Relaxed surfaces of Y2ScPt (Pnma)

Miller indices refer to the conventional cell with roughly a = 6.8 Å, b = 9.4 Å, c = 6.3 Å. A slab's termination, or an adsorbate's site, needn't be the most stable one. Unless it was free, the lattice is the bulk crystal's, which may come from another functional.

A (010) slab (8 Pt, 8 Sc and 16 Y atoms), relaxed in r2SCAN:
32
Lattice="6.4559 0 0 0 6.8622 0 0 0 32.8329" pbc="T T F"
Y 4.381 2.195 7.821
Y 5.303 5.626 7.821
Sc 0.946 3.159 9.301
Sc 2.282 6.59 9.301
Pt 6.245 0.763 9.492
Pt 3.439 4.194 9.492
Y 4.432 2.151 11.261
Y 5.252 5.582 11.261
Y 1.227 1.285 12.275
Y 2.001 4.716 12.275
Sc 4.042 0.252 14.117
Pt 3.12 2.74 14.066
Sc 5.642 3.683 14.117
Pt 0.108 6.172 14.066
Y 1.221 1.279 15.844
Y 2.007 4.71 15.844
Y 4.449 2.152 16.989
Y 5.235 5.583 16.989
Sc 0.814 3.179 18.716
Sc 2.414 6.61 18.716
Pt 6.348 0.691 18.767
Pt 3.336 4.122 18.767
Y 4.455 2.146 20.558
Y 5.229 5.577 20.558
Y 1.204 1.28 21.572
Y 2.024 4.711 21.572
Pt 3.017 2.668 23.341
Pt 0.211 6.099 23.341
Sc 4.174 0.272 23.532
Sc 5.51 3.703 23.532
Y 1.153 1.236 25.012
Y 2.075 4.667 25.012

A (031) slab (16 Pt, 16 Sc and 32 Y atoms), relaxed in r2SCAN:
64
Lattice="6.8622 0 0 0 21.4959 0 0 0 25.1968" pbc="T T F"
Y 2.06 4.318 8.066
Sc 3.159 8.03 8.1
Pt 0.791 9.093 8.095
Y 1.371 15.066 8.066
Sc 0.272 18.778 8.1
Pt 2.64 19.841 8.095
Y 5.488 3.537 8.313
Y 4.805 14.285 8.313
Y 1.263 0.803 8.369
Y 2.168 11.551 8.369
Sc 6.541 6.764 8.755
Sc 3.752 17.512 8.755
Y 4.708 0.031 8.922
Y 5.585 10.779 8.922
Pt 4.092 5.886 9.286
Pt 6.202 16.634 9.286
Pt 0.654 3.139 10.231
Pt 2.777 13.887 10.231
Sc 3.158 2.385 10.776
Y 1.259 9.059 10.84
Sc 0.273 13.133 10.776
Y 2.172 19.807 10.84
Y 4.683 8.311 11.177
Y 5.611 19.059 11.177
Y 2.087 5.656 11.288
Y 1.344 16.404 11.288
Sc 6.666 0.922 11.516
Sc 3.628 11.67 11.516
Y 5.559 4.902 11.566
Y 4.734 15.65 11.566
Pt 4.149 0.099 11.87
Pt 6.145 10.847 11.87
Pt 2.714 7.993 13.327
Pt 0.718 18.74 13.327
Y 1.303 3.189 13.63
Y 2.128 13.937 13.63
Sc 0.196 7.169 13.681
Sc 3.235 17.917 13.681
Y 4.775 2.435 13.909
Y 5.518 13.183 13.909
Y 1.251 10.528 14.02
Y 2.18 21.276 14.02
Sc 3.704 5.707 14.421
Y 4.69 9.781 14.357
Sc 6.589 16.455 14.421
Y 5.603 20.529 14.357
Pt 6.208 4.953 14.966
Pt 4.085 15.701 14.966
Pt 2.771 2.205 15.91
Pt 0.66 12.953 15.91
Y 2.154 8.06 16.275
Y 1.277 18.808 16.275
Sc 0.321 1.327 16.441
Sc 3.11 12.075 16.441
Y 5.599 7.288 16.828
Y 4.695 18.036 16.828
Y 1.374 4.555 16.883
Y 2.057 15.302 16.883
Sc 3.703 0.061 17.097
Y 4.802 3.774 17.131
Pt 4.222 9.746 17.102
Sc 6.59 10.809 17.097
Y 5.492 14.521 17.131
Pt 6.071 20.494 17.102

A (102) slab (16 Pt, 16 Sc and 32 Y atoms), relaxed in r2SCAN:
64
Lattice="9.3256 0 0 0 15.1669 0 0 0 27.3807" pbc="T T F"
Pt 2.331 10.139 8.522
Y 0.367 12.037 8.555
Y 4.296 12.037 8.555
Sc 2.331 1.377 8.768
Sc 2.331 5.468 8.847
Y 5.131 3.498 9.278
Y 8.857 3.498 9.278
Pt 2.331 14.001 9.338
Y 0.527 8.302 9.397
Y 4.136 8.302 9.397
Pt 6.994 12.85 9.779
Y 5.176 15.1 9.872
Y 8.812 15.1 9.872
Sc 6.994 10.251 10.087
Sc 6.994 6.5 10.315
Pt 2.331 3.468 10.401
Pt 6.994 2.034 10.866
Sc 2.331 10.6 11.27
Y 0.588 5.61 11.741
Y 4.075 5.61 11.741
Pt 2.331 7.923 11.748
Sc 2.331 14.305 11.885
Y 5.188 12.39 12.048
Y 8.801 12.39 12.048
Y 0.558 2.13 12.364
Y 4.105 2.13 12.364
Sc 6.994 4.013 12.677
Y 5.147 8.922 12.681
Y 8.842 8.922 12.681
Sc 6.994 0.282 12.885
Pt 6.994 6.701 12.882
Pt 2.331 12.299 13.5
Pt 6.994 11.112 13.881
Pt 2.331 1.543 14.499
Sc 2.331 7.962 14.496
Sc 2.331 4.231 14.704
Y 0.484 14.489 14.7
Y 4.179 14.489 14.7
Y 5.22 6.114 15.016
Y 8.768 6.114 15.016
Y 0.525 11.02 15.333
Y 4.138 11.02 15.333
Sc 6.994 9.106 15.496
Pt 6.994 0.321 15.633
Y 5.251 2.634 15.64
Y 8.738 2.634 15.64
Sc 6.994 12.811 16.111
Pt 2.331 6.21 16.514
Pt 6.994 4.776 16.98
Sc 2.331 1.744 17.066
Sc 2.331 13.16 17.293
Y 0.513 8.311 17.509
Y 4.15 8.311 17.509
Pt 2.331 10.561 17.602
Pt 6.994 9.41 18.043
Y 5.19 15.109 17.983
Y 8.799 15.109 17.983
Y 0.469 4.746 18.102
Y 4.194 4.746 18.102
Sc 6.994 2.776 18.533
Sc 6.994 6.867 18.613
Y 5.029 11.374 18.826
Y 8.959 11.374 18.826
Pt 6.994 13.272 18.859

A (221) slab (20 Pt, 20 Sc and 40 Y atoms), relaxed in r2SCAN:
80
Lattice="11.5783 0 0 4.067 14.045 0 0 0 27.0147" pbc="T T F"
Y 9.875 3.49 7.743
Pt 7.372 2.401 8.058
Sc 1.663 3.439 8.086
Pt 2.713 5.801 8.074
Y 11.711 11.227 8.07
Y 7.127 10.408 8.213
Y 6.435 13.893 8.193
Sc 3.856 11.48 8.371
Y 5.013 4.054 8.54
Y 4.573 7.788 8.569
Sc 7.82 6.202 8.785
Y 11.513 6.589 8.819
Pt 9.274 12.112 9.04
Y 9.141 0.299 9.059
Pt 11.75 1.577 9.08
Sc 5.658 0.689 9.207
Pt 7.215 8.288 10.173
Sc 13.316 9.134 10.242
Pt 13.689 11.759 10.226
Y 9.822 9.461 10.274
Y 7.844 3.18 10.623
Y 2.617 5.649 10.778
Y 2.954 2.137 10.87
Sc 11.324 3.496 10.878
Y 5.005 9.962 11.047
Sc 7.677 12.274 11.067
Y 4.493 13.561 11.06
Pt 5.2 3.949 11.427
Y 11.189 12.519 11.357
Sc 5.828 6.552 11.631
Pt 11.901 7.379 11.63
Y 9.322 6.165 11.738
Sc 9.278 0.93 12.787
Y 5.815 1.381 12.807
Pt 3.207 0.149 12.888
Y 7.791 9.073 13.024
Pt 9.846 3.536 13.095
Y 14.081 11.614 13.184
Y 2.928 8.094 13.319
Sc 11.254 9.369 13.358
Sc 3.768 4.086 13.657
Y 12.095 5.36 13.696
Y 0.942 1.841 13.831
Pt 5.176 9.919 13.919
Y 7.232 4.382 13.991
Pt 11.815 13.306 14.127
Y 9.207 12.073 14.208
Sc 5.744 12.525 14.227
Y 5.701 7.29 15.277
Pt 3.121 6.075 15.385
Sc 9.195 6.903 15.384
Pt 9.823 9.506 15.588
Y 3.833 0.936 15.658
Sc 7.346 1.181 15.948
Y 10.018 3.493 15.968
Y 14.596 13.939 15.955
Sc 3.699 9.959 16.137
Y 12.069 11.318 16.145
Y 12.406 7.806 16.237
Y 7.179 10.274 16.392
Y 5.201 3.994 16.741
Pt 1.333 1.696 16.788
Sc 1.706 4.32 16.772
Pt 7.808 5.167 16.842
Sc 9.365 12.766 17.808
Pt 14.851 11.878 17.934
Pt 5.749 1.343 17.975
Y 5.882 13.156 17.956
Y 3.509 6.866 18.196
Sc 7.202 7.252 18.23
Y 10.449 5.667 18.446
Y 10.009 9.401 18.475
Sc 11.167 1.975 18.644
Y 7.896 3.047 18.802
Y 12.655 13.607 18.822
Y 3.312 2.227 18.945
Pt 12.31 7.654 18.941
Sc 13.359 10.016 18.928
Pt 7.65 11.053 18.957
Y 5.147 9.964 19.272

A (123) slab (24 Pt, 24 Sc and 48 Y atoms), relaxed in r2SCAN:
96
Lattice="13.2565 0 0 -0.544 16.584 0 0 0 26.1106" pbc="T T F"
Y 4.579 2.293 7.929
Y 6.423 16.176 7.858
Sc 2.929 15.516 8.107
Y 6.062 7.1 8.183
Pt 1.909 0.982 8.36
Y 12.337 1.516 8.39
Y 3.345 9.741 8.359
Sc 12.274 12.311 8.542
Sc 9.912 15.027 8.464
Pt 7.351 2.227 8.649
Y 9.726 4.483 8.579
Pt 8.08 9.113 8.619
Y 10.993 8.992 8.682
Sc 5.391 12.744 8.738
Pt 0.578 10.27 8.943
Y 8.777 11.802 9.104
Y 3.167 5.065 9.624
Y 0.892 7.719 9.865
Y 2.152 12.571 9.939
Pt 4.659 14.88 9.934
Y 0.128 15.437 10.002
Sc 6.627 4.313 10.077
Sc 12.957 4.53 10.116
Sc 9.295 1.356 10.193
Pt 11.278 6.527 10.179
Pt 4.049 7.717 10.175
Y 8.548 7.126 10.494
Y 6.242 9.873 10.5
Pt 10.699 16.178 10.547
Sc 2.438 1.859 10.664
Y 7.465 14.7 10.685
Y 5.883 0.997 10.876
Y 12.837 10.515 11.517
Y 10.778 13.374 11.468
Sc 3.053 9.665 11.832
Y 12.486 1.713 11.853
Pt 7.734 12.089 11.877
Pt 1.509 3.936 11.967
Sc 9.488 10.124 12.028
Y 10.188 4.376 12.068
Y 4.92 12.652 12.122
Pt 0.456 13.251 12.127
Y 2.847 15.452 12.195
Sc 5.608 6.972 12.262
Y 4.411 3.798 12.621
Pt 7.399 4.993 12.562
Sc 12.008 7.349 12.638
Y 2.214 6.511 12.89
Y 9.41 16.151 13.221
Pt 4.768 1.085 13.549
Y 7.757 2.28 13.49
Sc -0.384 15.313 13.473
Sc 6.016 15.69 13.848
Y 8.777 7.21 13.916
Y 1.98 1.702 14.043
Pt 11.168 9.411 13.983
Y 6.704 10.01 13.989
Pt 10.659 2.142 14.144
Sc 2.136 12.538 14.083
Pt 3.89 10.573 14.234
Y 12.939 4.365 14.257
Sc 8.571 12.997 14.279
Y 0.846 9.288 14.643
Y 12.044 12.147 14.594
Y 6.285 5.081 15.234
Sc 9.729 4.219 15.447
Y 4.158 7.962 15.426
Pt 0.925 6.484 15.564
Y 5.381 12.789 15.611
Y 3.076 15.536 15.616
Sc 2.873 4.722 15.917
Pt 7.575 14.945 15.935
Pt 0.345 16.135 15.931
Sc 12.467 1.548 15.994
Sc 5.541 1.765 16.034
Y 11.496 7.225 16.108
Pt 6.965 7.782 16.176
Y 9.471 10.091 16.172
Y 10.731 14.943 16.246
Y 9.001 1.013 16.487
Y 2.847 10.86 17.007
Pt 11.046 12.392 17.168
Sc 6.232 9.919 17.373
Y 0.631 13.67 17.429
Y 2.442 1.595 17.532
Pt 4.817 3.851 17.461
Pt 3.544 13.549 17.491
Sc 1.711 7.635 17.647
Sc 12.606 10.351 17.568
Y 13.088 4.562 17.721
Pt 10.258 5.096 17.75
Y 8.278 12.921 17.752
Y 5.562 15.562 17.927
Sc 8.695 7.146 18.003
Y 7.588 3.785 18.182
Y 5.201 6.486 18.253

A (041) slab (20 Pt, 20 Sc and 40 Y atoms), relaxed in r2SCAN with the first 30 atoms held:
80
Lattice="6.8622 0 0 0 27.4558 0 0 0 26.5733" pbc="T T F"
Y 5.575 2.925 11.204
Y 4.718 26.965 11.249
Sc 3.18 7.67 11.375
Sc 6.611 6.189 11.909
Y 1.287 14.35 12.036
Y 2.144 10.934 12.08
Pt 4.128 5.31 12.227
Pt 2.734 19.242 12.153
Y 5.575 10.201 12.345
Y 4.718 13.617 12.3
Sc 0.251 18.362 12.471
Sc 3.682 16.881 13.006
Y 2.144 25.042 13.132
Pt 0.697 2.478 13.25
Y 1.287 21.626 13.176
Pt 6.165 16.002 13.324
Y 4.718 20.893 13.441
Y 5.575 24.309 13.397
Sc 3.18 1.598 13.567
Sc 6.611 0.117 14.102
Y 1.287 8.278 14.228
Y 2.144 4.862 14.273
Pt 2.734 13.17 14.346
Pt 4.128 26.693 14.42
Y 5.575 4.129 14.538
Y 4.718 7.545 14.493
Sc 0.251 12.29 14.664
Sc 3.682 10.809 15.199
Y 2.144 18.97 15.325
Y 1.287 15.554 15.369
Y 1.268 26.528 7.762
Sc 0.252 2.853 8.117
Y 4.701 25.715 8.067
Pt 2.617 3.951 8.208
Sc 3.707 1.54 8.584
Y 1.236 6.363 8.761
Y 2.112 9.836 8.806
Pt 6.125 0.582 8.976
Y 5.537 9.064 9.001
Y 4.684 5.555 9.193
Sc 3.186 13.586 9.2
Pt 0.824 14.67 9.302
Sc 6.574 12.285 9.712
Y 2.198 17.063 9.853
Y 1.297 20.536 9.92
Pt 2.685 25.439 9.98
Pt 4.143 11.329 10.114
Y 4.709 19.758 10.145
Sc 0.275 24.314 10.231
Y 5.618 16.26 10.29
Sc 3.74 23.074 10.691
Y 2.146 3.681 10.931
Pt 0.686 8.528 10.907
Y 1.289 0.284 11.021
Pt 6.147 22.019 11.223
Pt 0.715 23.916 15.351
Y 4.716 14.798 15.643
Y 5.573 18.195 15.553
Pt 6.176 9.952 15.666
Sc 3.122 22.861 15.883
Y 1.244 2.219 16.283
Sc 6.587 21.621 16.342
Y 2.153 26.177 16.429
Pt 2.719 7.15 16.46
Pt 4.178 20.496 16.593
Y 4.664 1.416 16.721
Y 5.565 25.399 16.653
Sc 0.288 6.194 16.861
Pt 6.038 3.809 17.271
Sc 3.676 4.893 17.373
Y 2.178 12.925 17.38
Y 1.325 9.415 17.573
Pt 0.737 17.897 17.597
Y 4.75 8.643 17.767
Y 5.627 12.116 17.812
Sc 3.155 16.939 17.989
Pt 4.246 14.528 18.366
Sc 6.61 15.627 18.456
Y 2.161 20.22 18.506
Y 5.594 19.407 18.812

A (101) slab (12 Pt, 12 Sc and 24 Y atoms), relaxed in r2SCAN:
48
Lattice="9.3256 0 0 0 9.4217 0 0 0 28.5464" pbc="T T F"
Y 5.068 4.575 7.868
Y 8.921 4.575 7.868
Sc 6.994 7.474 7.981
Sc 2.331 2.553 8.368
Pt 2.331 5.055 9.098
Pt 2.331 0.194 9.487
Y 5.195 1.402 9.538
Y 8.794 1.402 9.538
Y 0.595 7.352 9.512
Y 4.068 7.352 9.512
Pt 6.994 3.785 9.851
Pt 6.994 8.727 10.222
Sc 6.994 6.189 11.028
Y 0.577 4.276 11.275
Y 4.086 4.276 11.275
Sc 2.331 1.293 11.753
Sc 6.994 2.647 12.264
Y 5.171 8.943 12.484
Y 8.817 8.943 12.484
Sc 2.331 6.976 12.616
Pt 2.331 4.562 13.742
Pt 2.331 9.353 13.947
Y 5.177 5.881 14.205
Y 8.812 5.881 14.205
Y 0.514 2.392 14.341
Y 4.149 2.392 14.341
Pt 6.994 8.341 14.6
Pt 6.994 3.711 14.805
Sc 6.994 1.297 15.93
Y 0.508 8.751 16.063
Y 4.154 8.751 16.063
Sc 2.331 5.626 16.282
Sc 6.994 6.98 16.794
Y 5.24 3.997 17.271
Y 8.748 3.997 17.271
Sc 2.331 2.084 17.518
Pt 2.331 8.968 18.325
Pt 2.331 4.488 18.696
Y 5.258 0.921 19.035
Y 8.731 0.921 19.035
Y 0.532 6.871 19.009
Y 4.131 6.871 19.009
Pt 6.994 8.079 19.059
Pt 6.994 3.218 19.448
Sc 6.994 5.72 20.179
Sc 2.331 0.799 20.565
Y 0.405 3.698 20.679
Y 4.258 3.698 20.679

A (131) slab (20 Pt, 20 Sc and 40 Y atoms), relaxed in r2SCAN:
80
Lattice="9.4217 0 0 3.8493 16.9101 0 0 0 27.4431" pbc="T T F"
Y 10.779 9.687 7.842
Sc 3.058 12.798 7.768
Y 4.933 0.631 7.908
Y 5.909 15.257 8.196
Sc 6.252 11.453 8.424
Pt 5.238 3.459 8.525
Pt 9.966 3.705 8.524
Y 9.105 6.32 8.538
Y 4.63 7.958 8.667
Sc 7.628 2.542 8.839
Y 9.066 13.771 8.878
Pt 3.765 10.639 8.966
Y 11.881 15.926 8.99
Pt 8.726 10.944 9.299
Sc 1.764 1.515 9.38
Y 2.953 4.87 9.353
Sc 7.637 8.743 10.312
Y 6.415 5.394 10.355
Pt 9.493 16.436 10.415
Y 4.436 13.501 10.591
Sc 1.811 7.854 10.792
Y 11.023 11.463 10.76
Pt 4.642 16.43 10.785
Y 4.876 2.284 10.998
Y 9.541 3.983 11.283
Sc 7.135 15.579 11.306
Pt 4.261 6.94 11.372
Pt 8.858 6.739 11.494
Y 4.572 9.892 11.62
Y 7.457 12 11.644
Y 7.929 0.904 11.973
Sc 10.611 14.589 11.972
Sc 3.309 4.82 12.807
Y 2.041 1.514 12.864
Y 9.352 9.517 13.221
Y 6.467 7.408 13.289
Pt 5.028 12.599 13.251
Pt 9.639 12.545 13.417
Sc 6.778 3.814 13.454
Y 4.358 15.387 13.54
Y 5.063 0.042 13.903
Pt 9.205 2.884 14.026
Sc 2.643 11.615 13.989
Pt 4.393 2.83 14.192
Y 9.491 5.912 14.222
Y 2.954 8.02 14.154
Sc 6.113 10.608 14.636
Y 7.381 13.915 14.579
Sc 8.232 0.839 15.471
Y 10.914 14.525 15.47
Y 1.965 3.429 15.799
Y 4.85 5.537 15.823
Pt 9.985 8.69 15.949
Pt 5.161 8.489 16.071
Sc 6.136 16.76 16.137
Y 9.302 11.445 16.16
Y 4.545 13.145 16.446
Y 7.82 3.966 16.683
Sc 7.61 7.575 16.651
Pt 8.629 15.908 16.658
Y 4.986 1.928 16.852
Pt 3.778 15.903 17.028
Sc 1.785 6.686 17.132
Y 3.007 10.035 17.088
Pt 10.118 4.485 18.144
Y 6.469 10.558 18.09
Sc 7.658 13.914 18.063
Pt 5.656 4.79 18.477
Y 10.812 16.413 18.453
Y 9.777 1.658 18.566
Sc 11.215 12.887 18.604
Y 4.791 7.47 18.776
Y 9.739 9.109 18.905
Pt 8.877 11.723 18.919
Pt 4.184 11.969 18.918
Sc 3.17 3.976 19.019
Y 3.513 0.172 19.247
Y 4.488 14.798 19.535
Y 8.064 5.742 19.601
Sc 6.364 2.631 19.675

A (110) slab (8 Pt, 8 Sc and 16 Y atoms), relaxed in r2SCAN:
32
Lattice="6.4559 0 0 0 11.5783 0 0 0 24.9432" pbc="T T F"
Y 2.384 11.157 7.611
Pt 0.238 1.326 7.874
Y 1.128 4.099 8.227
Y 4.325 5.939 8.294
Sc 0.978 7.932 8.268
Sc 4.394 2.363 8.76
Pt 3.419 8.517 8.87
Y 5.453 10.636 9.046
Pt 3.053 3.964 10.309
Y 1.218 1.519 10.406
Sc 2.407 9.901 10.834
Y 1.935 6.463 10.962
Y 5.181 7.812 11.133
Sc 5.565 4.341 11.21
Pt 6.375 10.39 11.746
Y 4.473 1.037 11.91
Y 1.983 3.653 13.033
Pt 0.081 5.878 13.197
Sc 0.891 0.349 13.733
Y 1.275 8.456 13.81
Y 4.521 9.805 13.981
Sc 4.049 6.367 14.109
Y 5.238 3.171 14.537
Pt 3.403 0.726 14.634
Y 1.003 5.633 15.897
Pt 3.037 7.751 16.073
Sc 2.062 2.327 16.183
Y 2.131 10.329 16.649
Y 5.328 0.591 16.716
Sc 5.478 8.336 16.675
Pt 6.218 3.364 17.069
Y 4.072 5.111 17.332

A (301) slab (20 Pt, 20 Sc and 40 Y atoms), relaxed in r2SCAN:
80
Lattice="9.3256 0 0 0 20.5474 0 0 0 25.0128" pbc="T T F"
Y 5.016 2.957 7.74
Y 8.973 2.957 7.74
Y 0.453 6.503 7.833
Y 4.209 6.503 7.833
Pt 6.994 7.776 7.963
Pt 6.994 17.887 7.951
Sc 6.994 20.538 8.266
Pt 2.331 4.389 8.384
Sc 2.331 9.681 8.37
Y 5.036 15.611 8.579
Y 8.952 15.611 8.579
Sc 6.994 11.882 8.667
Y 0.492 19.096 8.732
Y 4.171 19.096 8.732
Sc 2.331 1.673 9.124
Pt 6.994 3.256 9.751
Sc 6.994 5.963 9.767
Y 5.258 9.074 9.802
Y 8.73 9.074 9.802
Pt 6.994 14.12 9.995
Y 0.553 12.378 10.157
Y 4.11 12.378 10.157
Pt 2.331 14.479 10.257
Sc 2.331 16.962 10.428
Sc 6.994 17.906 10.44
Sc 2.331 7.415 10.566
Y 0.633 4.429 10.696
Y 4.029 4.429 10.696
Pt 2.331 20.069 10.68
Y 5.204 1.224 10.775
Y 8.784 1.224 10.775
Pt 2.331 10.129 10.867
Y 5.058 15.283 11.924
Y 8.93 15.283 11.924
Pt 6.994 9.575 11.988
Sc 6.994 12.317 12.063
Pt 6.994 19.99 12.206
Y 0.449 18.73 12.363
Y 4.214 18.73 12.363
Sc 2.331 1.584 12.547
Sc 6.994 3.711 12.466
Y 5.112 7.113 12.65
Y 8.877 7.113 12.65
Pt 2.331 5.852 12.807
Sc 2.331 13.526 12.949
Pt 2.331 16.268 13.025
Y 0.395 10.56 13.089
Y 4.267 10.56 13.089
Pt 6.994 15.713 14.145
Y 0.541 4.071 14.238
Y 4.121 4.071 14.238
Y 5.296 0.866 14.316
Y 8.692 0.866 14.316
Pt 6.994 5.774 14.333
Sc 6.994 18.427 14.446
Sc 2.331 7.937 14.573
Sc 6.994 8.881 14.584
Pt 6.994 11.364 14.755
Y 5.216 13.464 14.856
Y 8.773 13.464 14.856
Pt 2.331 11.722 15.017
Y 0.595 16.768 15.211
Y 4.068 16.768 15.211
Sc 2.331 19.88 15.246
Pt 2.331 2.039 15.261
Sc 6.994 3.622 15.889
Y 5.154 6.747 16.281
Y 8.834 6.747 16.281
Sc 2.331 13.96 16.346
Y 0.373 10.231 16.434
Y 4.29 10.231 16.434
Pt 6.994 0.906 16.629
Sc 6.994 16.161 16.642
Sc 2.331 5.305 16.747
Pt 2.331 18.067 17.05
Pt 2.331 7.955 17.062
Y 5.116 19.339 17.179
Y 8.872 19.339 17.179
Y 0.353 2.338 17.273
Y 4.31 2.338 17.273

A (231) slab (20 Pt, 20 Sc and 40 Y atoms), relaxed in r2SCAN:
80
Lattice="13.2565 0 0 -2.7358 14.3638 0 0 0 26.3596" pbc="T T F"
Sc 12.282 3.377 7.864
Pt -0.891 5.97 8.123
Y 9.571 5.582 8.255
Y 1.621 0.617 8.54
Sc 10.826 11.679 8.469
Y 7.782 13.567 8.51
Y -0.312 8.655 8.9
Y 0.928 12.189 8.869
Pt 4.717 5.293 9.049
Y 1.788 5.548 8.95
Y 6.438 7.478 9.13
Pt 12.213 1.255 9.281
Y 7.185 1.012 9.386
Sc 3.13 8.751 9.655
Pt 4.487 0.413 9.884
Sc 3.812 2.963 10.023
Pt 8.791 11.467 10.038
Sc 9.57 8.896 10.11
Sc 10.184 2.7 10.3
Y 6.05 10.841 10.357
Y 6.97 4.249 10.583
Pt 8.718 6.459 10.733
Y 11.808 5.934 10.796
Pt 1.615 10.394 10.941
Y 0.443 2.955 11.043
Y 10.032 13.744 11.239
Y -1.24 10.793 11.395
Y 3.297 12.733 11.353
Y 4.194 6.101 11.586
Sc 0.076 14.075 11.717
Sc 6.549 13.878 11.781
Pt 1.379 5.558 11.856
Pt 8.305 2.01 11.991
Sc 0.845 8.153 12.169
Sc 7.166 7.897 12.439
Y 5.571 1.603 12.568
Y 4.021 9.381 12.838
Y 8.591 11.087 12.876
Y 9.428 4.688 13.011
Pt 5.656 11.698 13.091
Pt 1.177 1.21 13.269
Y 10.661 8.22 13.348
Y 11.499 1.821 13.484
Y 2.811 3.526 13.522
Y 1.262 11.304 13.792
Sc -0.333 5.01 13.921
Sc 5.987 4.755 14.19
Pt -1.472 10.897 14.369
Pt 5.454 7.35 14.504
Sc 4.021 13.197 14.643
Sc -2.452 13.393 14.578
Y 2.639 6.807 14.774
Y 3.536 0.175 15.006
Y 8.072 2.115 14.965
Y 7.322 13.527 15.12
Y 6.39 9.952 15.317
Pt 5.217 2.514 15.418
Pt 11.372 6.449 15.627
Y 8.281 6.974 15.563
Y -0.137 8.659 15.777
Y 0.783 2.067 16.003
Sc 9.905 10.207 16.059
Sc 10.519 4.011 16.25
Pt 11.298 1.441 16.322
Sc 3.02 9.945 16.337
Pt 2.345 12.495 16.475
Sc 3.702 4.157 16.705
Y -0.352 11.896 16.974
Pt 7.876 11.653 17.078
Y 0.395 5.43 17.23
Pt 2.115 7.615 17.31
Y 5.045 7.36 17.41
Y 5.905 0.719 17.491
Y 7.145 4.253 17.46
Y 5.211 12.291 17.82
Sc 9.263 1.229 17.891
Y 9.572 13.705 17.85
Y 10.518 7.326 18.105
Pt 7.723 6.938 18.236
Sc 7.807 9.531 18.496

A (111) slab (12 Pt, 12 Sc and 24 Y atoms), relaxed in r2SCAN:
48
Lattice="9.4217 0 0 4.4237 10.444 0 0 0 27.3754" pbc="T T F"
Y 7.848 2.718 7.695
Y 4.762 6.283 7.836
Sc 12.457 9.678 8.21
Y 5.105 0.825 8.665
Pt 5.608 3.924 8.975
Pt 9.92 3.964 9.199
Sc 6.715 8.958 9.25
Y 7.891 5.828 9.374
Sc 3.084 3.462 9.682
Y 11.288 6.719 9.681
Pt 4.279 8.302 9.97
Pt 9.191 8.74 10.101
Y 9.921 1.254 10.179
Sc 6.867 2.839 10.971
Y 5.026 5.84 11.275
Y 11.452 9.889 11.387
Y 3.572 0.448 11.802
Y 9.917 4.403 11.929
Sc 8.299 7.463 12.302
Y 5.122 9.048 12.755
Pt 1.142 1.763 12.937
Pt 5.749 1.762 13.172
Sc 11.81 6.893 13.318
Y 3.517 3.547 13.431
Y 7.053 4.639 13.945
Sc 8.182 1.293 14.058
Pt 4.821 6.425 14.203
Pt 9.429 6.423 14.438
Y 9.872 9.582 14.621
Sc 2.271 0.724 15.074
Y 10.075 3.784 15.447
Y 6.998 7.738 15.574
Y 12.964 8.741 15.989
Y 5.544 2.346 16.1
Sc 3.704 5.347 16.404
Y 10.071 6.932 17.196
Pt 5.803 9.89 17.274
Pt 10.715 10.328 17.405
Y 8.704 1.467 17.695
Sc 7.486 4.725 17.693
Y 2.68 2.358 18.001
Sc 8.279 9.672 18.125
Pt 10.072 4.222 18.176
Pt 4.963 4.262 18.4
Y 5.465 7.361 18.71
Sc 11.959 8.952 19.165
Y 5.808 1.903 19.539
Y 2.723 5.469 19.68
